Relaxed structures: P42/mnm MgF2(110) on F-43m GaSb(110)

4 cells of MgF2(110) on 3 of GaSb(110), with [001] along [001]; the film is strained by +0.9% and −0.1% in the plane and −0.1% along its normal. The learned potential PET-MAD placed the film on the substrate, for up to three pairs of terminations. DFT then relaxed up to 6 Å on each side of the interface, with the rest of the substrate held and the rest of the film rigid, and the same atoms of each slab alone.

The interface (96 F, 33 Ga, 48 Mg and 33 Sb atoms), relaxed in r2SCAN+rVV10:
210
Lattice="0 6.1097 0 -12.9606 0 0 0 0 56" pbc="T T F"
Sb -10.806 1.736 6.504
Sb -6.486 1.736 6.504
Sb -2.165 1.736 6.504
Ga -8.648 0.458 7.284
Ga -4.328 0.458 7.284
Ga -0.007 0.458 7.284
Ga -10.796 3.026 8.842
Ga -6.476 3.026 8.842
Ga -2.155 3.026 8.842
Sb -12.958 4.568 8.97
Sb -8.637 4.568 8.97
Sb -4.317 4.568 8.97
Ga -12.958 0.015 11.113
Ga -8.637 0.015 11.113
Ga -4.317 0.015 11.113
Sb -10.797 1.552 11.077
Sb -6.477 1.552 11.077
Sb -2.157 1.552 11.077
Ga -10.8 3.055 13.259
Ga -6.48 3.055 13.259
Ga -2.16 3.055 13.259
Sb -8.64 4.582 13.259
Sb -4.32 4.582 13.259
Sb 0 4.582 13.259
Ga -8.64 0 15.419
Ga -4.32 0 15.419
Ga 0 0 15.419
Sb -10.8 1.527 15.419
Sb -6.48 1.527 15.419
Sb -2.16 1.527 15.419
Ga -10.8 3.055 17.579
Ga -6.48 3.055 17.579
Ga -2.16 3.055 17.579
Sb -8.64 4.582 17.579
Sb -4.32 4.582 17.579
Sb 0 4.582 17.579
Ga -8.64 0 19.739
Ga -4.32 0 19.739
Ga 0 0 19.739
Sb -10.8 1.527 19.739
Sb -6.48 1.527 19.739
Sb -2.16 1.527 19.739
Ga -10.8 3.055 21.899
Ga -6.48 3.055 21.899
Ga -2.16 3.055 21.899
Sb -8.64 4.582 21.899
Sb -4.32 4.582 21.899
Sb 0 4.582 21.899
Ga -4.278 0.05 23.998
Sb -6.5 1.488 23.991
Ga -8.691 0.004 24.051
Sb -2.09 1.526 24.071
Sb -10.821 1.571 24.135
Ga -12.923 6.053 24.127
Sb -4.277 4.458 26.015
Ga -6.484 3.034 26.097
Sb -8.639 4.559 26.206
Ga -2.096 3.001 26.278
Ga -10.805 3.023 26.408
Sb -12.948 4.62 26.413
Ga -4.32 0.334 27.616
Ga -8.514 0.425 27.923
Ga -0.053 0.372 28.401
Sb -6.323 1.758 28.368
Sb -2.343 1.707 28.587
Sb -10.686 1.686 28.755
F -0.328 5.724 30.532
F -0.358 2.61 30.694
F -7.01 5.686 30.699
F -7.251 2.639 30.819
F -4.92 1.101 31.788
F -4.921 4.13 31.766
F -11.409 4.168 31.831
F -2.437 4.187 31.782
Mg -0.428 4.159 31.787
F -2.428 1.046 31.925
Mg -6.956 1.092 31.888
Mg -0.433 1.111 31.88
Mg -10.15 2.612 31.925
Mg -3.651 2.613 31.922
Mg -6.957 4.172 31.877
F -8.949 1.044 32.009
F -11.43 1.071 31.986
F -8.959 4.193 31.978
Mg -3.721 5.669 32.017
Mg -10.193 5.674 32.087
F -0.488 2.651 33.209
F -6.845 5.676 33.238
F -0.455 5.653 33.157
F -6.84 2.626 33.255
F -10.186 2.626 33.913
F -3.684 2.624 33.888
F -3.713 5.659 33.93
F -10.206 5.66 33.986
F -12.137 1.091 35.186
Mg -10.169 1.097 35.216
F -8.204 1.087 35.197
F -5.637 1.087 35.229
Mg -3.688 1.091 35.215
F -1.729 1.08 35.178
Mg -6.918 2.616 35.194
Mg -0.452 2.619 35.176
F -12.134 4.141 35.203
Mg -10.166 4.13 35.227
F -8.202 4.144 35.201
F -5.638 4.143 35.235
Mg -3.69 4.135 35.225
F -1.732 4.151 35.196
Mg -6.918 5.67 35.196
Mg -0.442 5.666 35.166
F -10.163 2.612 36.484
F -3.682 2.612 36.484
F -10.163 5.667 36.484
F -3.682 5.667 36.484
F -6.917 2.613 37.173
F -0.437 2.613 37.173
F -6.917 5.668 37.173
F -0.437 5.668 37.173
F -11.437 1.089 38.446
F -8.883 1.081 38.449
Mg -6.92 1.085 38.448
F -4.957 1.089 38.446
F -2.403 1.081 38.449
Mg -0.44 1.085 38.448
Mg -10.16 2.613 38.448
Mg -3.679 2.613 38.448
F -11.437 4.144 38.446
F -8.883 4.136 38.449
Mg -6.92 4.14 38.448
F -4.957 4.144 38.446
F -2.403 4.136 38.449
Mg -0.44 4.14 38.448
Mg -10.16 5.668 38.448
Mg -3.679 5.668 38.448
F -6.923 2.612 39.723
F -0.442 2.612 39.723
F -6.923 5.667 39.723
F -0.442 5.667 39.723
F -10.158 2.613 40.412
F -3.677 2.613 40.412
F -10.158 5.668 40.412
F -3.677 5.668 40.412
F -12.123 1.081 41.688
Mg -10.16 1.085 41.687
F -8.197 1.089 41.685
F -5.643 1.081 41.688
Mg -3.68 1.085 41.687
F -1.717 1.089 41.685
Mg -6.92 2.613 41.687
Mg -0.439 2.613 41.687
F -12.123 4.136 41.688
Mg -10.16 4.14 41.687
F -8.197 4.144 41.685
F -5.643 4.136 41.688
Mg -3.68 4.14 41.687
F -1.717 4.144 41.685
Mg -6.92 5.668 41.687
Mg -0.439 5.668 41.687
F -10.163 2.612 42.962
F -3.682 2.612 42.962
F -10.163 5.667 42.962
F -3.682 5.667 42.962
F -6.917 2.613 43.65
F -0.437 2.613 43.65
F -6.917 5.668 43.65
F -0.437 5.668 43.65
F -11.444 1.084 44.941
F -8.878 1.084 44.935
Mg -6.921 1.085 44.895
F -4.964 1.084 44.941
F -2.398 1.084 44.935
Mg -0.44 1.085 44.895
F -11.444 4.139 44.941
F -8.878 4.139 44.935
Mg -6.921 4.14 44.895
F -4.964 4.139 44.941
F -2.398 4.139 44.935
Mg -0.44 4.14 44.895
Mg -10.161 2.612 44.974
Mg -3.681 2.612 44.974
Mg -10.161 5.667 44.974
Mg -3.681 5.667 44.974
F -6.915 2.612 46.187
F -0.435 2.612 46.187
F -6.915 5.667 46.187
F -0.435 5.667 46.187
F -10.16 2.613 46.944
F -3.68 2.613 46.944
F -10.16 5.668 46.944
F -3.68 5.668 46.944
Mg -6.919 2.614 48.093
Mg -0.439 2.614 48.093
Mg -6.919 5.669 48.093
Mg -0.439 5.669 48.093
F -12.175 1.086 48.301
F -8.143 1.085 48.3
F -5.695 1.086 48.301
F -1.662 1.085 48.3
F -12.175 4.141 48.301
F -8.143 4.14 48.3
F -5.695 4.141 48.301
F -1.662 4.14 48.3
Mg -10.159 1.087 48.351
Mg -3.679 1.087 48.351
Mg -10.159 4.142 48.351
Mg -3.679 4.142 48.351
F -10.159 2.614 49.495
F -3.679 2.614 49.495
F -10.159 5.669 49.495
F -3.679 5.669 49.495

The strained slab of P42/mnm MgF2(110) alone (96 F and 48 Mg atoms), relaxed in r2SCAN+rVV10:
144
Lattice="0 6.1097 0 -12.9606 0 0 0 0 32" pbc="T T F"
F -6.91 2.597 6.577
F -0.43 2.597 6.577
F -6.911 5.652 6.577
F -0.43 5.652 6.577
Mg -6.914 1.07 7.702
Mg -0.433 1.07 7.702
Mg -6.914 4.125 7.702
Mg -0.434 4.125 7.702
F -11.377 1.07 7.774
F -8.931 1.07 7.766
F -4.897 1.07 7.775
F -2.451 1.07 7.766
F -11.377 4.125 7.774
F -8.931 4.125 7.766
F -4.896 4.125 7.775
F -2.451 4.125 7.766
Mg -10.154 2.597 7.965
Mg -3.673 2.597 7.965
Mg -10.153 5.652 7.965
Mg -3.673 5.652 7.966
F -6.917 2.597 9.123
F -0.437 2.597 9.123
F -6.918 5.652 9.123
F -0.437 5.652 9.123
F -10.15 2.597 9.878
F -3.67 2.597 9.878
F -10.15 5.652 9.878
F -3.67 5.652 9.878
F -12.11 1.07 11.128
F -8.195 1.07 11.134
F -5.63 1.07 11.127
F -1.714 1.07 11.134
Mg -6.912 2.597 11.09
Mg -0.432 2.597 11.09
F -12.11 4.125 11.128
F -8.195 4.125 11.134
F -5.629 4.125 11.127
F -1.714 4.125 11.133
Mg -6.912 5.652 11.09
Mg -0.432 5.652 11.09
Mg -10.152 1.069 11.169
Mg -3.672 1.069 11.169
Mg -10.152 4.124 11.169
Mg -3.672 4.124 11.169
F -10.154 2.597 12.415
F -3.674 2.597 12.415
F -10.154 5.652 12.415
F -3.674 5.652 12.415
F -6.909 2.597 13.103
F -0.429 2.597 13.103
F -6.909 5.652 13.103
F -0.429 5.652 13.103
F -11.429 1.074 14.377
F -8.875 1.065 14.38
Mg -6.912 1.07 14.379
F -4.949 1.074 14.377
F -2.394 1.065 14.38
Mg -0.431 1.07 14.379
Mg -10.151 2.598 14.379
Mg -3.671 2.598 14.379
F -11.429 4.129 14.377
F -8.875 4.12 14.38
Mg -6.912 4.125 14.379
F -4.949 4.129 14.377
F -2.394 4.12 14.38
Mg -0.431 4.125 14.379
Mg -10.151 5.653 14.379
Mg -3.671 5.653 14.379
F -6.914 2.597 15.654
F -0.434 2.597 15.654
F -6.914 5.652 15.654
F -0.434 5.652 15.654
F -10.149 2.597 16.342
F -3.669 2.597 16.342
F -10.149 5.652 16.342
F -3.669 5.652 16.342
F -12.115 1.065 17.619
Mg -10.152 1.07 17.617
F -8.189 1.074 17.616
F -5.634 1.065 17.619
Mg -3.672 1.07 17.617
F -1.708 1.074 17.616
Mg -6.911 2.598 17.617
Mg -0.431 2.598 17.617
F -12.115 4.12 17.619
Mg -10.152 4.125 17.617
F -8.189 4.129 17.616
F -5.634 4.12 17.619
Mg -3.672 4.125 17.617
F -1.708 4.129 17.616
Mg -6.911 5.653 17.617
Mg -0.431 5.653 17.617
F -10.154 2.597 18.893
F -3.674 2.597 18.893
F -10.154 5.652 18.893
F -3.674 5.652 18.893
F -6.909 2.597 19.581
F -0.429 2.597 19.581
F -6.909 5.652 19.581
F -0.429 5.652 19.581
Mg -6.912 1.07 20.826
Mg -0.432 1.07 20.826
Mg -6.912 4.125 20.826
Mg -0.432 4.125 20.826
F -11.436 1.069 20.871
F -8.87 1.069 20.865
F -4.956 1.069 20.871
F -2.39 1.069 20.865
Mg -10.153 2.597 20.905
Mg -3.673 2.597 20.905
F -11.436 4.124 20.871
F -8.87 4.124 20.865
F -4.956 4.124 20.871
F -2.39 4.124 20.865
Mg -10.153 5.652 20.905
Mg -3.673 5.652 20.905
F -6.907 2.597 22.117
F -0.426 2.597 22.117
F -6.907 5.652 22.117
F -0.426 5.652 22.117
F -10.152 2.598 22.875
F -3.672 2.598 22.875
F -10.152 5.652 22.875
F -3.672 5.652 22.875
Mg -6.911 2.599 24.024
Mg -0.431 2.599 24.024
Mg -6.911 5.653 24.024
Mg -0.431 5.653 24.024
F -12.167 1.071 24.232
F -8.134 1.07 24.231
F -5.687 1.071 24.232
F -1.654 1.07 24.231
F -12.167 4.126 24.232
F -8.134 4.125 24.231
F -5.687 4.126 24.232
F -1.654 4.125 24.231
Mg -10.151 1.072 24.282
Mg -3.671 1.072 24.282
Mg -10.151 4.127 24.282
Mg -3.671 4.127 24.282
F -10.151 2.599 25.425
F -3.67 2.599 25.425
F -10.151 5.654 25.425
F -3.67 5.654 25.425
